Relaxed structures: amorphous Zr63Si29Y8 oxide

A learned potential made each cell by melting and quenching, and DFT then relaxed it at 0 K.

A cell of the glass, with its volume free (O65Si10Y2Zr21), relaxed in r2SCAN+rVV10:
98
Lattice="10.8559 0 0 0 10.8559 0 0 0 10.8559" pbc="T T T"
O 9.176 5.038 0.035
Zr 0.05 4.134 0.172
Zr 3.541 4.452 0.327
O 5.813 8.681 0.318
O 0.31 10.251 0.555
Zr 6.481 10.668 0.668
Si 3.266 10.797 0.916
O 10.735 2.137 1.129
O 6.814 6.365 1.17
O 4.684 3.044 1.409
O 4.714 0.209 1.495
O 1.935 3.945 1.526
Zr 8.9 6.319 1.534
O 10.098 8.068 1.509
O 2.77 9.353 1.467
O 2.274 1.053 1.62
Zr 3.832 7.501 1.622
O 6.987 1.456 1.917
O 10.691 5.267 2.011
O 3.65 5.581 2.128
Zr 0.757 9.129 2.192
O 1.819 7.338 2.257
Si 6.009 2.685 2.373
O 6.953 3.967 2.6
Si 10.585 1.716 2.686
O 6.929 9.888 2.802
O 10.426 0.069 2.972
Zr 3.126 2.423 2.972
Zr 1.614 5.503 3.014
O 5.054 8.042 3.034
O 9.178 2.194 3.285
O 0.955 2.396 3.49
Zr 8.291 0.418 3.622
O 8.257 5.959 3.599
O 5.169 2.387 3.758
Si 5.728 9.269 3.777
Si 6.979 4.977 3.884
O 4.54 10.349 4.101
O 2.666 4.009 4.184
O 5.495 5.495 4.201
O 0.777 8.961 4.272
O 0.353 6.119 4.613
O 2.929 1.403 4.863
O 2.881 6.685 4.859
O 9.146 9.69 5.077
O 7.484 1.021 5.19
O 6.406 8.894 5.186
O 7.354 4.188 5.305
Si 10.754 9.931 5.263
Si 3.888 0.174 5.408
Zr 1.186 2.847 5.517
Zr 4.058 5.179 5.513
O 0.361 0.599 5.59
Y 9.397 5.432 5.724
Zr 1.344 7.404 5.846
O 10.185 3.37 5.856
Zr 6.296 2.412 6.022
O 2.989 10.02 6.319
O 5.087 0.687 6.404
Zr 7.821 8.755 6.517
O 4.633 3.472 6.622
O 2.184 4.314 6.636
O 7.882 6.849 6.64
O 0.417 9.2 6.655
O 4.975 6.166 7.031
O 0.013 6.449 7.178
Zr 1.431 0.134 7.371
O 0.978 2.177 7.487
O 7.205 2.882 7.667
Zr 9.548 2.792 7.815
O 8.861 0.904 7.892
O 8.993 4.681 7.858
Y 6.881 5.141 7.877
O 2.273 6.978 7.851
O 6.774 10.061 7.905
O 3.184 1.236 7.98
Zr 2.975 3.252 8.169
O 9.027 9.19 8.294
Zr 4.724 10.756 8.426
Si 0.853 6.491 8.583
O 4.284 8.877 8.645
Zr 4.192 6.946 8.722
Si 8.158 10.563 8.652
O 0.413 10.71 9.031
O 4.207 4.513 9.203
O 6.237 6.703 9.395
O 1.075 5.157 9.484
O 10.447 2.638 9.635
O 0.353 7.654 9.583
O 5.759 0.663 9.896
O 2.303 2.892 10.144
O 2.957 0.089 10.205
Zr 9.992 9.027 10.22
O 8.275 10.56 10.295
Zr 1.023 1.184 10.464
O 3.625 6.555 10.652
O 8.342 7.792 10.672
Si 6.764 7.394 10.782

A cell of the glass, with its volume free (O66Si9Y4Zr21), relaxed in r2SCAN+rVV10:
100
Lattice="10.8604 0 0 0 10.8604 0 0 0 10.8604" pbc="T T T"
O 8.552 0.431 0.177
O 6.001 2.827 0.313
O 6.006 10.297 0.52
Zr 10.497 0.285 0.599
Si 9.036 4.094 0.658
Zr 3.352 6.678 0.736
Si 4.404 10.034 0.797
O 2.937 2.426 1.098
Zr 4.535 3.877 1.119
O 5.23 5.966 1.294
O 9.972 7.399 1.302
O 4.341 8.507 1.399
O 8.274 5.205 1.518
O 9.326 2.793 1.642
O 3.804 0.159 1.939
O 2.667 4.898 1.874
O 7.116 7.839 1.881
O 1.086 0.728 2.101
Y 7.493 10.094 2.119
Si 2.625 1.27 2.219
O 9.622 10.368 2.307
Zr 8.743 6.779 2.772
O 7.363 1.371 2.855
O 1.514 9.168 3.038
Si 8.708 2.311 3.083
O 2.957 7.019 3.137
O 4.84 3.674 3.174
Y 5.366 7.462 3.357
O 2.854 1.882 3.702
Zr 0.005 10.226 3.825
Zr 2.961 4.992 3.905
O 6.373 9.487 3.936
O 9.837 1.627 4.006
O 7.927 3.453 3.971
Si 2.485 8.347 4.018
Zr 6.015 2.388 4.111
O 7.093 6.398 4.098
O 9.856 8.288 4.118
O 9.504 5.648 4.316
O 3.926 8.959 4.446
O 1.201 5.456 4.912
O 4.366 5.816 5.021
O 1.552 0.002 5.135
O 4.97 1.038 5.249
Zr 7.713 5.051 5.449
O 1.57 8.097 5.383
Zr 10.555 6.92 5.493
O 3.033 3.715 5.564
Zr 5.405 9.85 5.641
Zr 2.813 1.527 5.71
O 6.029 3.551 5.757
O 9.936 10.657 5.88
O 7.525 1.435 5.988
O 0.807 2.44 5.999
Zr 9.475 1.992 6.121
O 7.707 9.02 6.348
O 9.068 3.925 6.641
Zr 1.321 4.26 6.618
O 8.656 6.527 6.713
Zr 4.522 4.661 6.844
O 6.252 5.757 6.849
Si 9.155 9.579 6.838
O 3.413 10.31 6.795
O 5.16 8.2 6.864
Zr 1.374 9.825 6.871
O 10.441 8.531 6.982
Zr 5.947 1.826 7.277
O 4.012 2.428 7.3
O 0.197 5.819 7.373
Zr 6.954 7.462 7.555
O 2.782 5.474 7.665
O 5.733 10.701 7.734
O 1.341 0.647 7.982
O 9.876 1.842 8.096
O 2.246 8.538 8.278
O 8.876 10.162 8.306
O 5.994 3.683 8.492
Zr 4.245 9.232 8.52
O 1.151 3.38 8.562
Y 9.225 5.234 8.622
Si 0.509 1.856 8.685
Zr 1.432 6.806 8.692
O 7.023 1.568 9.092
O 6.274 8.732 9.166
O 7.37 6.355 9.351
O 10.244 7.126 9.448
Zr 7.427 10.462 9.608
Si 6.736 3.015 9.771
O 4.376 7.378 9.914
O 8.155 3.737 10.138
O 3.716 10.193 10.207
O 0.55 1.724 10.319
O 3.654 4.666 10.429
O 1.678 6.302 10.543
O 8.288 8.637 10.604
O 10.853 9.405 10.627
O 10.359 4.547 10.737
Si 9.855 8.102 10.713
Y 1.603 3.871 10.81
Zr 6.406 7.363 10.794

A cell of the glass, with its volume free (O65Si10Y2Zr21), relaxed in r2SCAN+rVV10:
98
Lattice="10.8394 0 0 0 10.8394 0 0 0 10.8394" pbc="T T T"
O 8.08 9.889 0.109
O 3.861 10.675 0.259
Zr 0.578 3.871 0.442
Zr 5.78 1.19 0.504
O 6.812 4.958 0.457
Si 2.805 6.522 0.513
O 1.345 5.713 0.572
Zr 2.667 1.514 0.692
O 2.149 8.03 0.678
O 6.537 7.905 0.776
O 9.957 2.131 0.88
O 0.032 9.35 1.015
O 9.473 4.504 1.397
Si 7.198 9.283 1.377
O 10.08 7.041 1.731
Zr 5.918 6.074 1.833
O 3.8 6.166 1.767
O 1.911 3.047 1.874
O 6.077 10.363 1.91
O 7.523 2.098 1.989
O 4.447 1.645 2.075
Si 9.126 1.832 2.266
O 2.294 0.086 2.357
O 9.506 0.248 2.384
Si 9.403 5.776 2.42
Zr 1.541 9.045 2.406
O 8.195 8.869 2.577
O 5.561 4.251 2.845
O 7.825 5.907 2.891
Zr 4.194 10.738 3.249
O 3.499 8.851 3.313
Y 3.578 3.208 3.403
O 1.571 7.208 3.385
Si 9.244 9.781 3.416
O 9.351 2.641 3.644
Zr 7.066 3.295 3.714
O 10.715 9.118 3.729
O 10.309 5.458 3.756
O 5.561 6.845 3.79
Zr 3.419 6.968 4.271
O 3.411 1.267 4.477
O 5.8 2.211 4.647
O 8.541 10.257 4.747
O 3.514 4.966 4.854
Zr 0.135 7.17 4.918
Zr 7.176 6.466 5.028
O 8.043 4.436 5.069
O 8.913 7.532 5.066
O 1.348 3.701 5.161
Zr 10.124 3.875 5.251
O 4.902 10.217 5.382
O 1.854 6.819 5.834
O 6.668 8.371 5.945
Si 2.591 4.255 6.033
O 4.11 7.715 6.034
Zr 4.697 1.343 6.155
Si 5.18 8.884 6.313
O 10.346 5.56 6.372
O 3.584 3.02 6.5
Zr 8.606 9.143 6.469
O 6.249 5.627 6.583
O 10.754 8.804 6.696
O 10.181 2.68 6.878
O 8.928 0.359 7.008
O 6.343 1.559 7.243
O 0.65 0.363 7.589
Si 10.133 1.258 7.606
O 2.419 4.803 7.56
O 8.535 7.327 7.729
Y 2.713 6.99 7.927
O 4.892 9.199 7.871
Si 0.604 9.596 7.966
O 3.661 1.138 8.104
Si 6.32 5.325 8.166
O 7.558 9.575 8.224
Zr 9.788 5.84 8.298
O 2.148 9.19 8.327
Zr 7.443 0.748 8.582
O 5.179 4.263 8.589
O 7.814 4.724 8.622
Zr 3.535 3.211 8.713
O 0.62 6.823 8.901
O 6.111 6.736 8.959
Zr 3.837 10.321 9.147
O 9.539 1.323 9.157
O 10.493 9.395 9.308
Zr 7.515 7.995 9.474
O 5.829 0.044 9.669
O 10.124 4.288 9.711
O 3.443 6.376 9.907
O 1.919 3.098 10.013
O 9.071 6.885 10.145
O 7.238 2.141 10.188
O 1.214 0.58 10.533
O 4.314 2.359 10.472
Zr 8.222 3.88 10.516
Zr 10.206 0.097 10.817
Zr 0.036 7.594 10.784

A cell of the glass, with its volume free (O66Si9Y4Zr21), relaxed in r2SCAN+rVV10:
100
Lattice="10.8889 0 0 0 10.8889 0 0 0 10.8889" pbc="T T T"
Si 8.988 1.74 0.179
O 6.81 5.366 0.2
Zr 8.996 5.274 0.274
Zr 9.192 9.24 0.524
Zr 3.146 3.309 0.685
Zr 1.574 8.417 0.701
O 7.056 9.502 0.698
O 9.226 3.144 0.995
O 8.281 7.182 1.014
O 9.455 0.443 1.121
O 1.724 6.172 1.053
O 10.621 7.848 1.121
Zr 5.709 1.416 1.426
O 1.467 2.444 1.532
O 1.002 10.219 1.465
O 3.872 4.929 1.739
O 4.958 10.456 1.728
O 5.647 7.746 1.752
Si 6.073 9.308 1.978
O 9.87 5.341 2.091
O 3.935 2.11 2.261
Zr 5.754 5.718 2.427
O 6.373 3.76 2.478
O 2.705 8.236 2.507
Y 10.557 3.408 2.702
O 9.262 9.202 2.669
Zr 9.424 7.132 2.9
Zr 2.493 5.985 3.047
O 6.812 1.36 3.062
Zr 10.756 10.471 3.097
O 6.822 9.544 3.416
Zr 2.295 1.82 3.502
O 0.594 6.927 3.535
O 0.195 1.456 3.635
O 1.888 4.046 3.575
O 7.39 6.241 3.64
O 2.436 10.686 3.649
Si 6.843 2.832 3.73
O 4.387 6.234 3.836
Si 2.971 9.181 3.82
O 8.402 3.176 4.132
O 4.54 8.984 4.233
Si 5.966 9.55 4.769
O 0.017 9.627 4.899
O 5.891 3.033 5.005
O 10.577 3.97 4.958
O 9.423 7.234 4.96
O 2.397 8.47 5.148
O 2.212 6.045 5.327
O 2.138 2.179 5.492
Zr 0.531 7.546 5.496
O 5.675 0.033 5.563
Si 9.233 3.254 5.559
Zr 1.592 4.176 5.735
Zr 7.744 6.319 5.763
O 6.466 8.394 5.826
Y 4.239 7.139 5.87
O 5.841 5.632 6.204
O 9.453 1.853 6.252
O 8.633 4.468 6.516
Y 10.65 0.093 6.662
Zr 5.299 3.727 6.788
O 3.292 3.996 6.968
Si 5.015 0.124 7.094
O 10.884 6.272 7.178
O 3.938 9.765 7.23
O 4.283 1.554 7.298
O 8.344 7.202 7.396
O 0.864 8.746 7.355
O 9.227 9.637 7.465
O 0.727 3.521 7.573
Zr 7.284 9.028 7.847
Zr 2.414 2.218 7.915
O 6.555 2.837 7.985
O 3.488 6.955 8.027
O 1.414 0.497 8.083
O 6.235 10.725 8.088
Zr 10.066 4.713 8.259
Zr 2.568 8.859 8.397
Zr 10.105 8.022 8.52
O 6.002 7.823 8.731
O 5.18 4.878 8.792
Si 4.092 6 9.247
O 8.523 4.058 9.471
O 9.558 6.349 9.535
O 8.263 8.608 9.649
O 1.343 7.252 9.682
O 9.956 1.595 9.79
Zr 6.563 3.546 9.771
O 2.828 5.029 9.839
O 2.453 2.23 9.894
O 10.708 9.453 9.987
O 0.277 4.687 10.22
O 2.536 9.65 10.177
Y 0.905 0.615 10.429
Si 1.454 5.769 10.387
O 4.499 6.894 10.518
Zr 6.526 7.493 10.62
O 7.334 1.765 10.881
O 4.963 2.74 10.861
